Relaxed structures from a DFT study of these cases:
- the reaction Cu* + 2 Cl* + DME(g) → Cu vacancy + CuCl2(DME)(g) (DME = 1,2-dimethoxyethane) at a top Cu atom (originally bonded to 4 Cl) on CuCl2(001)
- the etch reaction CuCl2(s) + DME(g) → CuCl2(DME)(g) (DME = 1,2-dimethoxyethane) of bulk CuCl2 (C2/m)
- a top Cu atom (originally bonded to 4 Cl) carrying 1 DME (DME = 1,2-dimethoxyethane) on CuCl2(001)
- the reaction Cu* + 2 Cl* → Cu vacancy + CuCl2(g) at a top Cu atom (originally bonded to 4 Cl) on CuCl2(001)
- the reaction Cu* + DME(g) → Cu(DME)* (DME = 1,2-dimethoxyethane) at a top Cu atom (originally bonded to 4 Cl) on CuCl2(001)
- the reaction Cu(DME)* + 2 Cl* → Cu vacancy + CuCl2(DME)(g) (DME = 1,2-dimethoxyethane) at a top Cu atom (originally bonded to 4 Cl) on CuCl2(001)

They can include metastable forms and reference structures, such as a clean host or a free molecule. Learned potentials proposed many of the starting structures, and made any amorphous part.

A slab (C4Cl60Cu30H10O2, net moment 4 μB), relaxed in r2SCAN+rVV10 with the first 30 atoms held:
106
Lattice="13.0369 0 0 -2.5868 12.7777 0 0 0 27.5" pbc="T T F"
Cl 9.778 0.508 6
Cl 6.129 1.36 6
Cl 2.48 2.212 6.001
Cl 11.868 3.064 6
Cl 8.219 3.916 6
Cl 4.57 4.767 6.001
Cl 0.921 5.619 6
Cl 10.309 6.471 6
Cl 6.66 7.323 6.001
Cl 3.011 8.175 6
Cl -0.638 9.027 6
Cl 8.75 9.879 6
Cl 5.101 10.73 6
Cl 1.452 11.582 6
Cl -2.197 12.434 6.001
Cu 4.473 0.582 7.36
Cu 0.824 1.434 7.36
Cu 10.212 2.286 7.36
Cu 6.563 3.138 7.36
Cu 2.914 3.989 7.36
Cu -0.735 4.841 7.36
Cu 8.653 5.693 7.36
Cu 5.004 6.545 7.36
Cu 1.355 7.397 7.36
Cu 10.743 8.249 7.36
Cu 7.094 9.1 7.36
Cu 3.445 9.952 7.36
Cu -0.204 10.804 7.36
Cu 9.184 11.656 7.36
Cu 5.535 12.508 7.36
Cl 12.207 0.652 8.722
Cl 8.56 1.498 8.722
Cl 4.905 2.361 8.715
Cl 1.252 3.207 8.717
Cl 10.651 4.065 8.718
Cl 7.003 4.905 8.715
Cl 3.347 5.772 8.711
Cl -0.301 6.621 8.717
Cl 9.088 7.478 8.72
Cl 5.449 8.316 8.726
Cl 1.79 9.176 8.715
Cl -1.859 10.026 8.72
Cl 7.539 10.867 8.73
Cl 3.884 11.729 8.719
Cl 0.231 12.581 8.715
Cl 5.599 6 11.645
Cl 4.914 0.243 11.695
Cl 1.266 1.084 11.735
Cl 10.696 1.971 11.742
Cl 7.078 2.718 11.67
Cl 3.402 3.628 11.681
Cl -0.259 4.539 11.706
Cl 9.1 5.421 11.7
Cl 1.86 7.092 11.704
Cl 11.186 7.963 11.73
Cl 3.902 9.703 11.731
Cl 0.22 10.5 11.727
Cl 6.053 12.184 11.793
Cl 9.562 11.284 11.9
Cl 7.359 8.717 12.412
Cu 7.269 4.69 12.843
Cu 5.365 2.034 13.015
Cu 1.762 2.898 13.05
Cu 3.888 5.491 12.968
Cu 12.675 0.363 13.136
Cu 8.974 1.264 13.064
Cu 11.148 3.753 13.084
Cu 0.243 6.277 13.086
Cu 9.614 7.134 13.106
Cu 2.363 8.829 13.119
Cu -1.379 9.702 13.126
Cu 4.318 11.452 13.091
Cu 0.691 12.25 13.086
Cu 7.879 10.718 13.343
Cl 4.263 7.276 14.335
Cl 7.322 0.494 14.432
Cl 3.727 1.267 14.42
Cl 0.121 2.17 14.449
Cl 9.482 3.003 14.442
Cl 5.827 3.8 14.372
Cl 2.214 4.713 14.363
Cl 11.593 5.527 14.438
Cl 0.659 8.063 14.437
Cl 7.994 6.243 14.523
Cu 6.568 8.058 14.5
Cl 2.668 10.662 14.456
Cl -0.934 11.475 14.487
Cl 10.107 8.821 14.57
Cl 8.506 12.484 14.606
Cl 6.242 10.253 14.874
H 5.236 6.164 16.441
O 6.46 7.791 16.558
H 7.998 9.119 16.65
C 6.008 6.541 17.104
H 6.837 5.832 17.164
C 7.572 8.349 17.291
H 8.319 7.566 17.462
H 5.584 6.715 18.093
O 6.281 10.048 18.3
C 7.136 8.976 18.591
H 8.044 9.319 19.114
H 5.155 11.498 19.136
H 6.641 8.246 19.25
C 5.807 10.692 19.463
H 5.238 9.999 20.096
H 6.634 11.11 20.051

A slab (C4Cl60Cu30H10O2, net moment 30 μB), relaxed in r2SCAN+rVV10 with the first 30 atoms held:
106
Lattice="13.0369 0 0 -2.5868 12.7777 0 0 0 27.5" pbc="T T F"
Cl 9.778 0.508 6
Cl 6.129 1.36 6
Cl 2.48 2.212 6.001
Cl 11.868 3.064 6
Cl 8.219 3.916 6
Cl 4.57 4.767 6.001
Cl 0.921 5.619 6
Cl 10.309 6.471 6
Cl 6.66 7.323 6.001
Cl 3.011 8.175 6
Cl -0.638 9.027 6
Cl 8.75 9.879 6
Cl 5.101 10.73 6
Cl 1.452 11.582 6
Cl -2.197 12.434 6.001
Cu 4.473 0.582 7.36
Cu 0.824 1.434 7.36
Cu 10.212 2.286 7.36
Cu 6.563 3.138 7.36
Cu 2.914 3.989 7.36
Cu -0.735 4.841 7.36
Cu 8.653 5.693 7.36
Cu 5.004 6.545 7.36
Cu 1.355 7.397 7.36
Cu 10.743 8.249 7.36
Cu 7.094 9.1 7.36
Cu 3.445 9.952 7.36
Cu -0.204 10.804 7.36
Cu 9.184 11.656 7.36
Cu 5.535 12.508 7.36
Cl 12.203 0.66 8.715
Cl 8.552 1.51 8.717
Cl 4.906 2.361 8.719
Cl 1.264 3.21 8.723
Cl 10.647 4.063 8.72
Cl 6.992 4.915 8.719
Cl 3.358 5.762 8.731
Cl -0.294 6.613 8.722
Cl 9.092 7.465 8.713
Cl 5.445 8.315 8.726
Cl 1.788 9.172 8.718
Cl -1.862 10.029 8.715
Cl 7.521 10.885 8.709
Cl 3.876 11.731 8.715
Cl 0.228 12.584 8.717
Cl 7.701 8.73 11.635
Cl 10.532 2.001 11.734
Cl 8.949 5.424 11.719
Cl 11.208 7.933 11.699
Cl 3.699 9.679 11.737
Cl 0.148 10.565 11.716
Cl 9.573 11.375 11.689
Cl 5.871 12.189 11.722
Cl 4.786 0.365 11.758
Cl 1.185 1.19 11.763
Cl 6.861 2.887 11.769
Cl -0.389 4.541 11.771
Cl 1.716 7.069 11.823
Cl 3.289 3.817 11.944
Cl 5.352 6.497 12.473
Cu 9.28 7.368 12.857
Cu -1.513 9.764 13.034
Cu 7.854 10.508 12.966
Cu 12.537 0.34 13.07
Cu 8.929 1.151 13.113
Cu 10.988 3.754 13.114
Cu 7.387 4.592 13.148
Cu -0.064 6.382 13.077
Cu 2.069 8.927 13.096
Cu 4.281 11.344 13.142
Cu 0.58 12.321 13.113
Cu 5.244 2.088 13.158
Cu 1.568 2.919 13.178
Cu 3.492 5.58 13.388
Cl 6.181 9.77 14.321
Cl 0.374 8.161 14.449
Cl 9.87 8.965 14.379
Cl -1.098 11.524 14.44
Cl 8.262 12.302 14.377
Cl 7.275 0.381 14.473
Cl 3.602 1.294 14.525
Cl -0.12 2.086 14.479
Cl 9.328 2.962 14.464
Cl 11.387 5.534 14.47
Cl 7.925 6.358 14.55
Cl 2.512 10.701 14.459
Cl 5.817 3.774 14.61
Cu 5.83 7.366 14.566
Cl 1.9 4.605 14.654
Cl 3.61 7.301 14.912
O 6.129 7.374 16.599
H 7.269 9.04 16.555
H 5.204 5.569 16.815
C 6.783 8.434 17.317
O 4.777 9.695 17.3
H 3.106 10.832 17.26
C 5.427 6.44 17.428
H 4.498 6.876 17.797
H 7.543 7.99 17.969
C 3.898 10.583 17.963
C 5.825 9.272 18.13
H 6.075 6.149 18.258
H 4.42 11.5 18.263
H 6.393 10.127 18.53
H 3.461 10.114 18.854
H 5.432 8.712 18.994

A slab (C4Cl60Cu30H10O2, net moment 30 μB), relaxed in r2SCAN+rVV10 with the first 30 atoms held:
106
Lattice="13.0369 0 0 -2.5868 12.7777 0 0 0 27.5" pbc="T T F"
Cl 9.778 0.508 6
Cl 6.129 1.36 6
Cl 2.48 2.212 6.001
Cl 11.868 3.064 6
Cl 8.219 3.916 6
Cl 4.57 4.767 6.001
Cl 0.921 5.619 6
Cl 10.309 6.471 6
Cl 6.66 7.323 6.001
Cl 3.011 8.175 6
Cl -0.638 9.027 6
Cl 8.75 9.879 6
Cl 5.101 10.73 6
Cl 1.452 11.582 6
Cl -2.197 12.434 6.001
Cu 4.473 0.582 7.36
Cu 0.824 1.434 7.36
Cu 10.212 2.286 7.36
Cu 6.563 3.138 7.36
Cu 2.914 3.989 7.36
Cu -0.735 4.841 7.36
Cu 8.653 5.693 7.36
Cu 5.004 6.545 7.36
Cu 1.355 7.397 7.36
Cu 10.743 8.249 7.36
Cu 7.094 9.1 7.36
Cu 3.445 9.952 7.36
Cu -0.204 10.804 7.36
Cu 9.184 11.656 7.36
Cu 5.535 12.508 7.36
Cl 12.209 0.655 8.72
Cl 8.556 1.51 8.719
Cl 4.904 2.361 8.718
Cl 1.266 3.208 8.725
Cl 10.65 4.06 8.721
Cl 6.991 4.917 8.72
Cl 3.353 5.763 8.726
Cl -0.298 6.614 8.72
Cl 9.09 7.467 8.717
Cl 5.443 8.315 8.724
Cl 1.786 9.174 8.714
Cl -1.859 10.026 8.718
Cl 7.529 10.879 8.715
Cl 3.875 11.736 8.712
Cl 0.228 12.584 8.717
Cl 3.717 9.724 11.649
Cl 4.803 0.292 11.707
Cl 6.913 2.848 11.713
Cl 9.03 5.394 11.704
Cl 1.738 7.058 11.735
Cl 0.139 10.51 11.733
Cl 5.917 12.181 11.743
Cl 1.18 1.15 11.776
Cl 10.571 1.984 11.75
Cl 3.292 3.733 11.838
Cl -0.343 4.508 11.752
Cl 11.163 7.921 11.753
Cl 7.583 8.713 11.8
Cl 9.559 11.32 11.77
Cu 9.285 7.325 12.939
Cu 2.15 8.877 13.037
Cu 12.552 0.314 13.115
Cu 8.954 1.152 13.118
Cu 5.281 2.03 13.068
Cu 1.555 2.92 13.145
Cu 10.998 3.773 13.09
Cu 7.477 4.553 13.108
Cu 0.037 6.34 13.066
Cu -1.527 9.738 13.083
Cu 7.886 10.456 13.139
Cu 4.274 11.371 13.09
Cu 0.596 12.268 13.097
Cu 3.796 5.239 13.377
Cl 4.377 7.245 13.976
Cl 7.227 0.44 14.43
Cl 9.311 2.99 14.444
Cl 5.634 3.923 14.366
Cl 7.835 6.323 14.449
Cl 2.565 10.648 14.422
Cl 8.291 12.322 14.448
Cl 3.647 1.275 14.461
Cl -0.07 2.09 14.498
Cl 11.461 5.518 14.455
Cl 0.563 8.064 14.465
Cl 9.896 8.939 14.464
Cl 6.116 9.921 14.512
Cl -1.051 11.5 14.469
Cl 1.966 4.656 14.592
Cu 5.885 7.923 15.659
H 3.216 6.464 16.447
O 5.225 6.207 16.666
H 4.474 10.765 16.693
H 7.069 5.411 17.016
O 4.14 8.779 16.962
Cl 7.391 8.42 17.155
C 3.938 6.461 17.265
C 6.117 5.49 17.534
C 4.297 10.083 17.52
H 5.695 4.498 17.71
H 3.699 5.647 17.954
C 3.925 7.795 17.962
H 3.382 10.371 18.047
H 5.153 10.103 18.2
H 2.953 7.952 18.446
H 6.266 6.026 18.472
H 4.716 7.857 18.722

A molecule (C4H10O2), relaxed in r2SCAN+rVV10:
16
C4H10O2
O -0.258 -1.38 0.575
C 0.266 -2.682 0.693
C 0.762 -0.413 0.456
C 0.14 0.939 0.241
O -0.379 1.008 -1.069
C -1.053 2.223 -1.301
H -0.576 -3.364 0.788
H 0.854 -2.957 -0.193
H 0.908 -2.777 1.58
H 1.421 -0.652 -0.391
H 1.376 -0.391 1.37
H -0.659 1.096 0.98
H 0.902 1.719 0.392
H -1.907 2.342 -0.621
H -1.414 2.204 -2.327
H -0.383 3.085 -1.171
